Relaxed structures: LaCoPoO6

In LaCoPoO6, every Co atom was replaced by Rh or Ir. Each began in the structure of LaCoPoO6, and the atoms and the lattice relaxed within its symmetry.

LaCoPoO6 (P312), relaxed in HSE06 (our DFT code):
{"group": "P312", "cell": {"a": 5.159, "c": 5.264}, "sites": [["Co", "1d", "1/3", "2/3", 0.5], ["La", "1a", 0, 0, 0], ["O", "6l", 0.018, 0.3778, 0.7083], ["Po", "1f", "2/3", "1/3", 0.5]]}

LaCoPoO6 (P312), relaxed in optB88-vdW (SIESTA):
{"group": "P312", "cell": {"a": 5.33, "c": 5.141}, "sites": [["Co", "1d", "1/3", "2/3", 0.5], ["La", "1a", 0, 0, 0], ["O", "6l", 0.0388, 0.3844, 0.7158], ["Po", "1f", "2/3", "1/3", 0.5]]}

LaRhPoO6 (P312), relaxed in PBEsol (our DFT code):
{"group": "P312", "cell": {"a": 5.407, "c": 5.097}, "sites": [["La", "1a", 0, 0, 0], ["O", "6l", 0.0217, 0.3703, 0.7164], ["Po", "1f", "2/3", "1/3", 0.5], ["Rh", "1d", "1/3", "2/3", 0.5]]}

LaRhPoO6 (P312), relaxed in r2SCAN (our DFT code):
{"group": "P312", "cell": {"a": 5.389, "c": 5.18}, "sites": [["La", "1a", 0, 0, 0], ["O", "6l", 0.0146, 0.3682, 0.7146], ["Po", "1f", "2/3", "1/3", 0.5], ["Rh", "1d", "1/3", "2/3", 0.5]]}

LaIrPoO6 (P312), relaxed in PBEsol (our DFT code):
{"group": "P312", "cell": {"a": 5.502, "c": 5.001}, "sites": [["Ir", "1d", "1/3", "2/3", 0.5], ["La", "1a", 0, 0, 0], ["O", "6l", 0.0273, 0.3713, 0.717], ["Po", "1f", "2/3", "1/3", 0.5]]}

LaIrPoO6 (P312), relaxed in r2SCAN (our DFT code):
{"group": "P312", "cell": {"a": 5.49, "c": 5.081}, "sites": [["Ir", "1d", "1/3", "2/3", 0.5], ["La", "1a", 0, 0, 0], ["O", "6l", 0.0232, 0.3703, 0.715], ["Po", "1f", "2/3", "1/3", 0.5]]}

LaIrPoO6 (P312), relaxed in optB88-vdW (SIESTA):
{"group": "P312", "cell": {"a": 5.616, "c": 4.952}, "sites": [["Ir", "1d", "1/3", "2/3", 0.5], ["La", "1a", 0, 0, 0], ["O", "6l", 0.0324, 0.3748, 0.7228], ["Po", "1f", "2/3", "1/3", 0.5]]}
